Relaxed structures: P-1 In4Sn3O12(001) on P63/m LaBr3(10-10)

2 cells of In4Sn3O12(001) on 2 of LaBr3(10-10), with [110] along [1-210]; the film is strained by −0.9% and −4.9% in the plane and +3.8% along its normal. The learned potential PET-MAD placed the film on the substrate, for up to three pairs of terminations. DFT then relaxed up to 6 Å on each side of the interface, with the rest of the substrate held and the rest of the film rigid, and the same atoms of each slab alone.

The interface (36 Br, 32 In, 12 La, 96 O and 24 Sn atoms), relaxed in r2SCAN+rVV10:
200
Lattice="0 7.973 0 -9.0303 0 0 0 0 60.48" pbc="T T F"
Br -7.9 4.936 7.62
Br -3.385 4.936 7.62
Br -7.9 1.825 9.087
Br -3.385 1.825 9.087
La -5.64 4.005 9.401
La -1.125 4.005 9.401
Br -5.64 7.08 9.696
Br -1.125 7.08 9.696
Br -7.902 4.815 11.357
Br -3.386 4.815 11.357
La -7.902 7.946 11.636
La -3.387 7.946 11.636
Br -5.645 2.066 11.875
Br -1.13 2.066 11.875
Br -5.644 6.712 13.344
Br -1.129 6.712 13.344
Br -7.902 1.261 14.534
Br -3.386 1.261 14.534
Br -7.902 5.865 16.001
Br -3.386 5.865 16.001
La -5.644 0 16.241
La -1.129 0 16.241
Br -5.644 3.139 16.597
Br -1.129 3.139 16.597
Br -7.902 0.847 18.186
Br -3.386 0.847 18.186
La -7.902 3.987 18.542
La -3.386 3.987 18.542
Br -5.644 6.095 18.782
Br -1.129 6.095 18.782
Br -5.644 2.725 20.249
Br -1.129 2.725 20.249
Br -7.902 5.248 21.439
Br -3.386 5.248 21.439
La -1.129 4.074 23.01
Br -7.962 1.885 23.052
Br -3.404 1.834 23.17
La -5.633 3.989 23.192
Br -1.153 7.095 23.559
Br -5.62 6.985 23.692
Br -8.027 4.768 25.076
Br -3.115 4.46 25.177
La -7.973 7.681 25.498
Br -6.095 2.185 26.021
La -3.342 1.603 26.581
Br -0.446 2.314 26.672
Br -5.26 6.061 26.974
Br -1.651 7.126 27.137
O -7.713 7.622 27.834
O -3.21 3.286 28.233
O -4.321 0.761 28.551
O -8.777 4.619 28.67
Sn -6.117 0.048 28.983
In -0.204 0.649 29.014
Sn -1.542 4.043 29.066
In -4.677 4.723 29.11
O -7.382 1.625 29.462
O -2.837 5.628 29.474
O -1.471 2.095 29.968
O -6.067 6.169 29.991
In -3.585 1.639 30.381
O -5.068 3.182 30.412
In -8.111 5.54 30.409
O -0.481 7.135 30.46
O -5.575 0.585 30.998
O -1.148 4.527 31.097
Sn -6.682 2.253 31.282
Sn -2.149 6.261 31.303
O -3.165 7.935 31.617
O -7.719 3.9 31.67
O -3.855 5.307 32.035
O -8.329 1.286 32.062
In -5.354 6.79 32.124
In -0.816 2.752 32.153
O -2.95 2.502 32.37
O -7.454 6.467 32.4
O -5.871 2.671 33.176
O -1.378 6.673 33.2
Sn -4.152 3.791 33.371
Sn -8.664 7.759 33.378
In -2.95 0.605 33.722
In -7.46 4.583 33.737
O -4.878 7.774 33.949
O -1.035 1.243 34.033
O -0.365 3.784 33.967
O -5.548 5.219 34.052
O -7.718 0.876 34.864
O -3.86 2.288 34.911
O -3.203 4.862 34.864
O -8.375 6.274 34.911
In -5.8 1.495 35.11
In -1.284 5.481 35.11
Sn -0.056 2.311 35.53
Sn -4.571 6.298 35.53
O -7.355 3.457 35.671
O -2.84 7.443 35.671
O -1.35 3.575 36.415
O -5.865 7.561 36.415
In -3.461 3.229 36.763
In -7.976 7.216 36.763
O -0.435 0.807 36.881
O -4.95 4.794 36.881
O -5.507 2.157 37.199
O -0.992 6.144 37.199
Sn -6.592 3.813 37.598
Sn -2.077 7.8 37.598
O -3.082 1.522 38.047
O -7.597 5.509 38.047
O -8.28 2.911 38.182
O -3.765 6.897 38.182
In -5.267 0.404 38.399
In -0.752 4.391 38.399
O -7.378 0.023 38.719
O -2.863 4.009 38.719
O -1.424 0.185 39.6
In -8.665 1.396 39.565
O -5.939 4.171 39.6
In -4.15 5.383 39.565
Sn -2.889 2.248 40.028
Sn -7.404 6.234 40.028
O -4.826 1.551 40.154
O -1.028 2.9 40.229
O -0.31 5.538 40.154
O -5.543 6.887 40.229
O -7.636 2.385 41.177
O -3.121 6.371 41.177
O -3.838 3.735 41.251
O -8.354 7.722 41.251
Sn -5.774 3.034 41.377
Sn -1.259 7.021 41.377
O -2.739 1.127 41.812
In -9.029 3.888 41.838
O -7.254 5.114 41.812
In -4.514 7.875 41.838
O -5.799 1.276 42.686
O -1.284 5.263 42.686
In -7.911 0.893 43.007
In -3.396 4.88 43.007
O -0.38 2.379 43.229
O -4.896 6.365 43.229
O -5.579 3.758 43.358
O -1.063 7.744 43.358
Sn -2.068 1.47 43.807
Sn -6.584 5.456 43.807
O -3.156 3.125 44.206
O -7.671 7.111 44.206
O -3.709 0.49 44.528
O -8.224 4.477 44.528
In -5.2 2.053 44.643
In -0.685 6.039 44.643
O -7.312 1.708 44.992
O -2.797 5.695 44.992
O -1.31 1.826 45.736
O -5.825 5.813 45.736
Sn -8.608 2.971 45.876
Sn -4.092 6.957 45.876
In -2.864 3.787 46.297
In -7.38 7.774 46.297
O -5.463 0.419 46.545
O -4.805 2.994 46.496
O -0.947 4.406 46.545
O -0.29 6.98 46.496
O -3.155 0.045 47.403
O -7.67 4.032 47.403
O -8.328 1.457 47.451
O -3.812 5.443 47.451
In -1.223 0.677 47.696
In -5.738 4.664 47.696
Sn -4.523 1.521 48.056
Sn -0.008 5.507 48.056
O -2.727 2.572 48.162
O -7.242 6.559 48.162
O -5.752 2.804 49
O -1.237 6.791 49
In -7.838 2.482 49.224
In -3.323 6.469 49.224
O -4.788 0.02 49.487
O -0.273 4.006 49.487
O -0.936 1.333 49.81
O -5.451 5.32 49.81
Sn -2.007 2.993 50.077
Sn -6.522 6.98 50.077
O -7.435 0.785 50.326
O -2.92 4.771 50.326
O -3.716 2.217 50.736
O -8.231 6.204 50.736
In -5.144 3.711 51.227
In -0.628 7.698 51.227
O -7.252 3.218 51.439
O -2.737 7.205 51.439
In -4.208 0.568 51.841
In -8.723 4.554 51.841
O -1.465 3.454 52.034
O -5.98 7.44 52.034
Sn -7.115 1.238 52.325
Sn -2.6 5.224 52.325
O -8.916 0.844 52.826
O -5.369 1.991 52.846
O -4.401 4.83 52.826
O -0.854 5.978 52.846

The strained slab of P-1 In4Sn3O12(001) alone (32 In, 96 O and 24 Sn atoms), relaxed in r2SCAN+rVV10:
152
Lattice="0 7.973 0 -9.0303 0 0 0 0 38.4" pbc="T T F"
O -4.277 0.464 7.089
O -3.291 3.289 7.067
O -8.792 4.45 7.089
O -7.806 7.275 7.067
Sn -6.069 0.059 7.597
Sn -1.554 4.046 7.596
O -7.2 1.828 7.877
O -2.685 5.815 7.878
In -8.973 0.731 8.069
In -4.458 4.717 8.069
O -1.41 2.065 8.483
O -5.925 6.052 8.483
In -3.523 1.579 8.691
In -8.038 5.566 8.691
O -4.956 3.074 9.179
O -0.441 7.061 9.179
O -5.753 0.51 9.592
O -1.238 4.497 9.592
Sn -6.663 2.292 9.826
Sn -2.148 6.279 9.826
O -7.736 3.948 10.101
O -3.221 7.934 10.101
O -8.39 1.272 10.423
O -3.875 5.259 10.423
In -0.835 2.791 10.683
In -5.35 6.777 10.683
O -2.925 2.476 10.904
O -7.44 6.463 10.904
O -5.939 2.704 11.74
O -1.423 6.69 11.74
Sn -4.149 3.761 11.848
Sn -8.664 7.747 11.848
In -2.937 0.616 12.208
In -7.452 4.602 12.208
O -1.004 1.249 12.504
O -0.348 3.799 12.468
O -5.519 5.236 12.504
O -4.863 7.786 12.468
O -7.718 0.878 13.358
O -3.86 2.29 13.406
O -3.203 4.865 13.358
O -8.376 6.277 13.406
In -5.8 1.497 13.604
In -1.285 5.484 13.604
Sn -0.056 2.314 14.024
Sn -4.571 6.3 14.024
O -7.356 3.459 14.165
O -2.841 7.446 14.165
O -1.35 3.577 14.909
O -5.865 7.564 14.909
In -3.461 3.232 15.258
In -7.976 7.218 15.258
O -0.435 0.81 15.375
O -4.951 4.796 15.375
O -5.508 2.159 15.693
O -0.993 6.146 15.693
Sn -6.592 3.815 16.092
Sn -2.077 7.802 16.092
O -3.082 1.525 16.541
O -7.597 5.511 16.541
O -8.28 2.913 16.676
O -3.765 6.9 16.676
In -5.267 0.407 16.893
In -0.752 4.393 16.893
O -7.378 0.025 17.213
O -2.863 4.012 17.213
O -1.424 0.187 18.094
In -8.665 1.399 18.059
O -5.939 4.174 18.094
In -4.15 5.385 18.059
Sn -2.889 2.25 18.522
Sn -7.404 6.237 18.522
O -4.826 1.554 18.648
O -0.311 5.54 18.648
O -1.028 2.902 18.723
O -5.544 6.889 18.723
O -7.636 2.387 19.671
O -3.839 3.738 19.746
O -3.121 6.374 19.671
O -8.354 7.724 19.746
Sn -5.774 3.037 19.871
Sn -1.259 7.023 19.871
O -2.739 1.13 20.306
In 0.001 3.89 20.332
O -7.254 5.116 20.306
In -4.514 7.877 20.332
O -5.8 1.279 21.18
O -1.284 5.265 21.18
In -7.911 0.896 21.502
In -3.396 4.882 21.502
O -0.381 2.381 21.723
O -4.896 6.368 21.723
O -5.579 3.76 21.852
O -1.064 7.746 21.852
Sn -2.069 1.472 22.301
Sn -6.584 5.458 22.301
O -3.156 3.127 22.7
O -7.671 7.114 22.7
O -3.709 0.493 23.023
O -8.224 4.479 23.023
In -5.201 2.055 23.137
In -0.685 6.042 23.137
O -7.312 1.711 23.486
O -2.797 5.697 23.486
O -1.31 1.829 24.23
O -5.825 5.815 24.23
Sn -8.608 2.973 24.37
Sn -4.093 6.96 24.37
In -2.865 3.79 24.791
In -7.38 7.776 24.791
O -5.463 0.421 25.04
O -4.806 2.996 24.99
O -0.948 4.408 25.04
O -0.29 6.983 24.99
O -3.155 0.047 25.897
O -8.328 1.459 25.945
O -7.67 4.034 25.897
O -3.813 5.446 25.945
In -1.223 0.68 26.19
In -5.738 4.666 26.19
Sn -4.523 1.523 26.55
Sn -0.008 5.51 26.55
O -2.727 2.575 26.656
O -7.242 6.561 26.656
O -5.753 2.807 27.494
O -1.238 6.793 27.494
In -7.838 2.485 27.718
In -3.323 6.471 27.718
O -4.788 0.022 27.981
O -0.273 4.009 27.981
O -0.936 1.336 28.304
O -5.451 5.322 28.304
Sn -2.007 2.996 28.571
Sn -6.523 6.982 28.571
O -7.436 0.787 28.82
O -2.92 4.774 28.82
O -3.716 2.22 29.23
O -8.232 6.206 29.23
In -5.144 3.714 29.721
In -0.629 7.7 29.721
O -7.252 3.221 29.933
O -2.737 7.207 29.933
In -4.208 0.57 30.335
In -8.723 4.557 30.335
O -1.465 3.456 30.528
O -5.98 7.443 30.528
Sn -7.115 1.24 30.819
Sn -2.6 5.227 30.819
O -8.916 0.846 31.32
O -5.37 1.994 31.34
O -4.401 4.833 31.32
O -0.854 5.98 31.34

The interface (36 Br, 32 In, 12 La, 96 O and 24 Sn atoms), relaxed in r2SCAN+rVV10:
200
Lattice="0 7.973 0 -9.0303 0 0 0 0 60.48" pbc="T T F"
Br -7.9 4.936 7.403
Br -3.385 4.936 7.403
Br -7.9 1.825 8.87
Br -3.385 1.825 8.87
La -5.64 4.005 9.184
La -1.125 4.005 9.184
Br -5.64 7.08 9.479
Br -1.125 7.08 9.479
Br -7.902 4.815 11.14
Br -3.386 4.815 11.14
La -7.902 7.946 11.419
La -3.387 7.946 11.419
Br -5.645 2.066 11.659
Br -1.13 2.066 11.659
Br -5.644 6.712 13.127
Br -1.129 6.712 13.127
Br -7.902 1.261 14.318
Br -3.386 1.261 14.318
Br -7.902 5.865 15.785
Br -3.386 5.865 15.785
La -5.644 0 16.024
La -1.129 0 16.024
Br -5.644 3.139 16.38
Br -1.129 3.139 16.38
Br -7.902 0.847 17.969
Br -3.386 0.847 17.969
La -7.902 3.987 18.326
La -3.386 3.987 18.326
Br -5.644 6.095 18.565
Br -1.129 6.095 18.565
Br -5.644 2.725 20.032
Br -1.129 2.725 20.032
Br -7.902 5.248 21.223
Br -3.386 5.248 21.223
Br -7.811 1.827 22.664
Br -3.504 1.91 22.79
La -1.192 3.88 22.946
La -5.627 4.043 22.87
Br -5.498 7.091 23.319
Br -1.259 7.009 23.386
Br -7.976 4.663 24.762
Br -3.386 4.662 25.026
La -7.875 7.873 25.004
Br -1.16 1.953 25.532
La -3.427 7.589 25.789
Br -5.539 1.947 25.953
Br -6.107 6.389 26.783
Br -0.72 7.028 27.091
O -3.696 7.637 28.047
O -8.328 3.413 28.103
In -5.215 1.084 28.551
In -0.542 4.913 28.601
O -7.238 0.725 28.672
O -2.628 4.823 28.652
O -1.216 1.28 29.614
Sn -8.409 2.128 29.612
O -5.642 5.386 29.625
Sn -3.801 6.169 29.603
O -4.55 2.494 29.846
In -2.573 2.96 30.083
In -7.023 6.977 30.113
O -8.953 6.201 30.156
O -5.155 7.872 30.379
O -0.726 3.733 30.462
O -7.403 3.261 31.108
O -2.877 7.225 31.123
O -8.034 0.679 31.197
O -3.514 4.67 31.188
In -5.481 3.929 31.261
In -0.942 7.852 31.289
Sn -8.715 4.702 31.884
Sn -4.2 0.663 31.977
O -2.627 1.908 31.994
O -7.044 5.877 32.014
O -5.527 1.985 32.647
O -1.008 5.969 32.691
In -7.631 1.613 33.022
In -3.106 5.557 33.026
O -0.077 3.182 33.217
O -4.584 7.13 33.237
O -0.683 0.541 33.437
O -5.179 4.514 33.457
Sn -1.727 2.196 33.877
Sn -6.245 6.16 33.902
O -2.738 3.89 34.313
O -7.253 7.877 34.313
O -3.421 1.292 34.447
O -7.936 5.278 34.447
In -4.923 2.772 34.664
In -0.408 6.758 34.664
O -7.034 2.391 34.984
O -2.519 6.377 34.984
In -8.321 3.764 35.83
In -3.806 7.751 35.83
O -1.08 2.552 35.865
O -5.595 6.539 35.865
Sn -7.06 0.629 36.293
Sn -2.545 4.615 36.293
O -4.482 3.919 36.419
O -8.997 7.906 36.419
O -5.2 1.281 36.494
O -0.684 5.268 36.494
O -2.777 0.766 37.442
O -7.292 4.753 37.442
O -8.01 2.116 37.517
O -3.495 6.103 37.517
Sn -0.915 1.416 37.642
Sn -5.43 5.402 37.642
In -4.17 2.269 38.103
O -2.395 3.495 38.077
In -8.686 6.256 38.103
O -6.91 7.482 38.077
O -5.455 3.644 38.951
O -0.94 7.63 38.951
In -7.567 3.261 39.273
In -3.052 7.248 39.273
O -4.552 0.76 39.494
O -0.037 4.746 39.494
O -0.72 2.139 39.623
O -5.235 6.125 39.623
Sn -1.725 3.837 40.072
Sn -6.24 7.824 40.072
O -7.327 1.506 40.471
O -2.812 5.492 40.471
O -3.365 2.858 40.794
O -7.88 6.845 40.794
In -0.342 0.434 40.908
In -4.857 4.42 40.908
O -2.453 0.089 41.257
O -6.968 4.076 41.257
O -5.482 0.208 42.001
O -0.966 4.194 42.001
Sn -3.749 1.352 42.141
Sn -8.264 5.339 42.141
In -7.036 2.168 42.562
In -2.521 6.155 42.562
O -8.977 1.375 42.761
O -5.119 2.787 42.81
O -4.462 5.362 42.761
O -0.604 6.773 42.81
O -2.811 2.413 43.668
O -7.984 3.825 43.716
O -7.326 6.399 43.668
O -3.469 7.811 43.716
In -0.893 3.031 43.914
In -5.409 7.018 43.914
Sn -4.179 3.848 44.334
Sn -8.695 7.835 44.334
O -6.964 1.007 44.475
O -2.449 4.993 44.475
O -0.959 1.125 45.219
O -5.474 5.112 45.219
In -3.07 0.78 45.568
In -7.585 4.766 45.568
O -4.559 2.344 45.685
O -0.044 6.331 45.685
O -0.601 3.694 46.003
O -5.116 7.68 46.003
Sn -6.201 1.363 46.403
Sn -1.685 5.35 46.403
O -7.206 3.059 46.852
O -2.691 7.046 46.852
O -7.888 0.461 46.986
O -3.373 4.448 46.986
In -0.361 1.941 47.203
In -4.876 5.928 47.203
O -2.46 1.559 47.514
O -6.976 5.546 47.514
O -5.521 1.738 48.403
In -3.731 2.946 48.401
O -1.006 5.725 48.403
In -8.247 6.933 48.401
Sn -7.002 3.8 48.789
Sn -2.486 7.787 48.789
O -8.919 3.089 48.95
O -4.404 7.075 48.95
O -0.634 0.448 49.079
O -5.149 4.434 49.079
O -7.214 0.013 49.948
O -2.698 4 49.948
O -3.412 1.301 50.04
O -7.927 5.288 50.04
Sn -5.334 0.565 50.242
Sn -0.819 4.552 50.242
In -8.596 1.499 50.621
O -6.841 2.741 50.593
In -4.08 5.485 50.621
O -2.326 6.727 50.593
O -0.86 2.852 51.487
O -5.375 6.838 51.487
In -2.874 2.335 51.846
In -7.389 6.322 51.846
O -5.101 1.514 52.145
O -0.586 5.501 52.145
O -8.591 0.066 52.242
O -4.076 4.053 52.242
Sn -5.927 3.286 52.313
Sn -1.412 7.273 52.313
O -2.457 0.692 53.084
O -6.972 4.678 53.084

The strained slab of P-1 In4Sn3O12(001) alone (32 In, 96 O and 24 Sn atoms), relaxed in r2SCAN+rVV10:
152
Lattice="0 7.973 0 -9.0303 0 0 0 0 38.4" pbc="T T F"
O -8.335 3.536 6.727
O -3.82 7.523 6.727
O -7.111 0.841 7.268
In -5.069 1.021 7.277
O -2.595 4.828 7.268
In -0.554 5.008 7.277
O -1.18 1.447 8.221
Sn -8.336 2.191 8.186
O -5.695 5.433 8.221
Sn -3.821 6.177 8.186
O -4.509 2.586 8.418
O -9.024 6.573 8.418
In -2.525 3.048 8.72
In -7.04 7.034 8.72
O -0.7 3.935 9.15
O -5.215 7.921 9.15
O -8.058 0.729 9.789
O -7.4 3.258 9.775
In -5.483 3.937 9.828
O -3.543 4.716 9.789
O -2.885 7.245 9.775
In -0.968 7.924 9.828
O -2.616 1.947 10.614
O -7.131 5.933 10.614
Sn -4.171 0.666 10.675
Sn -8.686 4.653 10.675
O -5.518 1.991 11.29
O -1.003 5.978 11.29
In -7.617 1.579 11.627
In -3.102 5.566 11.627
O -0.064 3.139 11.917
O -4.579 7.126 11.917
O -0.701 0.527 12.042
O -5.216 4.514 12.042
Sn -1.738 2.175 12.506
Sn -6.253 6.162 12.506
O -2.754 3.881 12.923
O -7.269 7.868 12.923
O -3.437 1.283 13.057
O -7.952 5.269 13.057
In -4.939 2.763 13.274
In -0.424 6.75 13.274
O -7.05 2.382 13.594
O -2.535 6.368 13.594
In -8.337 3.755 14.44
In -3.822 7.742 14.44
O -1.096 2.543 14.475
O -5.611 6.53 14.475
Sn -7.076 0.62 14.903
Sn -2.561 4.606 14.903
O -4.498 3.91 15.029
O -9.013 7.897 15.029
O -5.216 1.272 15.104
O -0.7 5.259 15.104
O -2.793 0.757 16.052
O -8.026 2.108 16.127
O -7.308 4.744 16.052
O -3.511 6.094 16.127
Sn -0.931 1.407 16.253
Sn -5.446 5.393 16.253
In -4.186 2.26 16.714
O -2.411 3.486 16.687
In -8.702 6.247 16.714
O -6.926 7.473 16.687
O -5.471 3.635 17.561
O -0.956 7.622 17.561
In -7.583 3.252 17.883
In -3.068 7.239 17.883
O -4.568 0.751 18.104
O -0.053 4.737 18.104
O -0.736 2.13 18.233
O -5.251 6.116 18.233
Sn -1.741 3.828 18.682
Sn -6.256 7.815 18.682
O -7.343 1.497 19.082
O -2.828 5.484 19.082
O -3.381 2.849 19.404
O -7.896 6.836 19.404
In -0.357 0.425 19.518
In -4.873 4.412 19.518
O -2.469 0.08 19.867
O -6.984 4.067 19.867
O -5.498 0.199 20.611
O -0.982 4.185 20.611
Sn -3.765 1.343 20.751
Sn -8.28 5.33 20.751
In -7.052 2.16 21.172
In -2.537 6.146 21.172
O -8.993 1.366 21.372
O -5.135 2.778 21.421
O -4.478 5.353 21.372
O -0.62 6.764 21.421
O -2.827 2.404 22.279
O -8 3.816 22.326
O -7.343 6.39 22.279
O -3.485 7.802 22.326
In -0.909 3.022 22.524
In -5.425 7.009 22.524
Sn -4.196 3.839 22.945
Sn -8.711 7.826 22.945
O -6.98 0.998 23.085
O -2.465 4.984 23.085
O -0.975 1.116 23.83
O -5.49 5.103 23.83
In -3.086 0.771 24.178
In -7.601 4.757 24.178
O -4.575 2.335 24.295
O -0.06 6.322 24.295
O -0.617 3.685 24.613
O -5.132 7.671 24.613
Sn -6.217 1.354 25.013
Sn -1.701 5.341 25.013
O -7.222 3.05 25.462
O -2.707 7.037 25.462
O -7.904 0.452 25.596
O -3.389 4.439 25.596
In -0.377 1.932 25.814
In -4.892 5.919 25.814
O -2.476 1.55 26.125
O -6.992 5.537 26.125
O -5.537 1.729 27.013
In -3.747 2.937 27.011
O -1.022 5.716 27.013
In -8.263 6.924 27.011
Sn -7.018 3.791 27.399
Sn -2.502 7.778 27.399
O -8.935 3.08 27.56
O -4.42 7.066 27.56
O -0.65 0.439 27.689
O -5.165 4.426 27.689
O -7.23 0.004 28.558
O -3.428 1.293 28.65
O -2.714 3.991 28.558
O -7.943 5.279 28.65
Sn -5.35 0.556 28.853
Sn -0.835 4.543 28.853
In -8.612 1.49 29.231
O -6.857 2.732 29.203
In -4.096 5.476 29.231
O -2.342 6.718 29.203
O -0.876 2.843 30.097
O -5.391 6.829 30.097
In -2.89 2.326 30.456
In -7.405 6.313 30.456
O -5.117 1.506 30.755
O -0.602 5.492 30.755
O -8.607 0.057 30.853
Sn -5.943 3.277 30.923
O -4.092 4.044 30.853
Sn -1.428 7.264 30.923
O -2.473 0.683 31.694
O -6.988 4.669 31.694

The interface (36 Br, 32 In, 12 La, 96 O and 24 Sn atoms), relaxed in r2SCAN+rVV10:
200
Lattice="0 7.973 0 -9.0303 0 0 0 0 60.48" pbc="T T F"
Br -7.9 4.936 7.755
Br -3.385 4.936 7.755
Br -7.9 1.825 9.223
Br -3.385 1.825 9.223
La -5.64 4.005 9.537
La -1.125 4.005 9.537
Br -5.64 7.08 9.832
Br -1.125 7.08 9.832
Br -7.902 4.815 11.493
Br -3.386 4.815 11.493
La -7.902 7.946 11.771
La -3.387 7.946 11.771
Br -5.645 2.066 12.011
Br -1.13 2.066 12.011
Br -5.644 6.712 13.479
Br -1.129 6.712 13.479
Br -7.902 1.261 14.67
Br -3.386 1.261 14.67
Br -7.902 5.865 16.137
Br -3.386 5.865 16.137
La -5.644 0 16.376
La -1.129 0 16.376
Br -5.644 3.139 16.732
Br -1.129 3.139 16.732
Br -7.902 0.847 18.322
Br -3.386 0.847 18.322
La -7.902 3.987 18.678
La -3.386 3.987 18.678
Br -5.644 6.095 18.917
Br -1.129 6.095 18.917
Br -5.644 2.725 20.384
Br -1.129 2.725 20.384
Br -7.902 5.248 21.575
Br -3.386 5.248 21.575
Br -3.403 1.747 23.043
Br -7.979 1.827 23.162
La -1.143 4.038 23.157
La -5.624 3.894 23.3
Br -1.174 7.106 23.654
Br -5.507 6.981 23.879
Br -7.969 4.675 25.194
Br -3.244 4.179 25.274
La -7.925 7.625 25.689
Br -6.027 2.056 26.093
La -3.407 0.689 26.188
Br -0.737 2.089 26.742
Br -1.403 6.619 26.954
Br -5.198 6.145 27.112
O -7.75 7.902 28.041
O -3.928 1.004 28.357
O -8.386 4.756 28.632
O -3.22 3.749 28.751
In -1.315 4.475 28.809
In -5.839 0.375 28.853
Sn -8.844 1.112 29.303
O -7.119 2.106 29.38
O -2.774 6.377 29.428
Sn -4.342 5.187 29.606
O -1.211 2.361 29.931
O -5.883 6.437 30.043
In -3.375 2.032 30.197
In -7.944 5.792 30.309
O -0.277 7.47 30.377
O -4.945 3.595 30.661
O -5.325 0.959 30.929
O -1.006 4.947 30.98
Sn -6.525 2.554 31.299
Sn -1.977 6.671 31.257
O -2.849 0.438 31.652
O -7.568 4.223 31.744
O -8.257 1.615 31.756
O -3.772 5.742 31.762
In -0.697 3.168 32.04
In -5.3 7.183 32.092
O -2.8 2.828 32.297
O -7.379 6.717 32.326
In -8.577 0.172 33.24
In -4.062 4.185 33.187
O -1.361 6.979 33.241
O -5.868 2.96 33.258
Sn -2.8 1.081 33.631
Sn -7.338 5.021 33.665
O -4.728 0.355 33.788
O -0.936 1.715 33.847
O -0.243 4.34 33.815
O -5.473 5.686 33.849
O -7.539 1.2 34.802
O -3.024 5.187 34.802
O -3.742 2.551 34.876
O -8.257 6.538 34.876
Sn -5.677 1.85 35.002
Sn -1.162 5.837 35.002
O -7.157 3.929 35.437
O -2.642 7.916 35.437
In -8.933 2.704 35.463
In -4.417 6.69 35.463
O -5.702 0.092 36.311
O -1.187 4.078 36.311
In -3.299 3.696 36.632
In -7.814 7.682 36.632
O -0.284 1.194 36.854
O -4.799 5.181 36.854
O -5.482 2.573 36.983
O -0.967 6.56 36.983
Sn -1.972 0.285 37.432
Sn -6.487 4.272 37.432
O -3.059 1.94 37.831
O -7.574 5.927 37.831
O -8.127 3.293 38.153
O -3.612 7.279 38.153
In -5.104 0.868 38.268
In -0.589 4.855 38.268
O -7.215 0.524 38.617
O -2.7 4.51 38.617
O -1.213 0.642 39.361
O -5.729 4.629 39.361
Sn -8.511 1.787 39.501
Sn -3.996 5.773 39.501
In -2.768 2.603 39.922
In -7.283 6.589 39.922
O -4.709 1.81 40.121
O -0.194 5.796 40.121
O -0.851 3.221 40.17
O -5.366 7.208 40.17
O -7.574 2.847 41.028
O -3.058 6.834 41.028
O -8.231 0.273 41.076
O -3.716 4.259 41.076
In -5.655 3.466 41.274
In -1.14 7.452 41.274
Sn -4.427 0.296 41.694
Sn -8.942 4.283 41.694
O -2.696 1.441 41.835
O -7.211 5.428 41.835
O -5.721 1.56 42.579
O -1.206 5.546 42.579
In -7.832 1.214 42.928
In -3.317 5.201 42.928
O -0.291 2.778 43.045
O -4.806 6.765 43.045
O -0.848 0.142 43.363
O -5.363 4.128 43.363
Sn -1.932 1.798 43.762
Sn -6.448 5.784 43.762
O -2.938 3.494 44.212
O -7.453 7.48 44.212
O -3.62 0.896 44.346
O -8.136 4.882 44.346
In -5.123 2.376 44.563
In -0.608 6.362 44.563
O -7.234 1.994 44.883
O -2.719 5.981 44.883
In -8.521 3.368 45.729
In -4.005 7.354 45.729
O -1.279 2.156 45.764
O -5.795 6.143 45.764
Sn -7.26 0.232 46.192
Sn -2.745 4.219 46.192
O -4.681 3.523 46.318
O -0.166 7.509 46.318
O -5.399 0.885 46.393
O -0.884 4.871 46.393
O -2.977 0.37 47.341
O -7.492 4.356 47.341
O -8.21 1.72 47.416
O -3.694 5.707 47.416
Sn -1.112 1.033 47.561
Sn -5.627 5.019 47.561
O -2.522 3.064 47.937
O -7.037 7.051 47.937
In -4.366 1.918 47.984
In -8.881 5.904 47.984
O -5.622 3.299 48.883
O -1.106 7.285 48.883
In -7.678 2.867 49.119
In -3.163 6.854 49.119
O -4.642 0.382 49.466
O -0.903 1.739 49.544
O -0.127 4.368 49.466
O -5.418 5.726 49.544
Sn -1.916 3.429 49.914
Sn -6.431 7.416 49.914
O -7.389 1.171 50.235
O -2.873 5.157 50.235
O -3.608 2.566 50.505
O -8.123 6.553 50.505
In -0.503 0.169 51.066
In -5.018 4.155 51.066
O -7.146 3.73 51.351
O -2.631 7.716 51.351
Sn -4.174 0.946 51.536
Sn -8.69 4.932 51.536
O -1.264 3.763 51.848
O -5.779 7.749 51.848
In -7.052 1.634 52.374
In -2.537 5.621 52.374
O -5.147 2.324 52.599
O -0.632 6.311 52.599
O -8.926 1.198 52.725
O -4.411 5.185 52.725
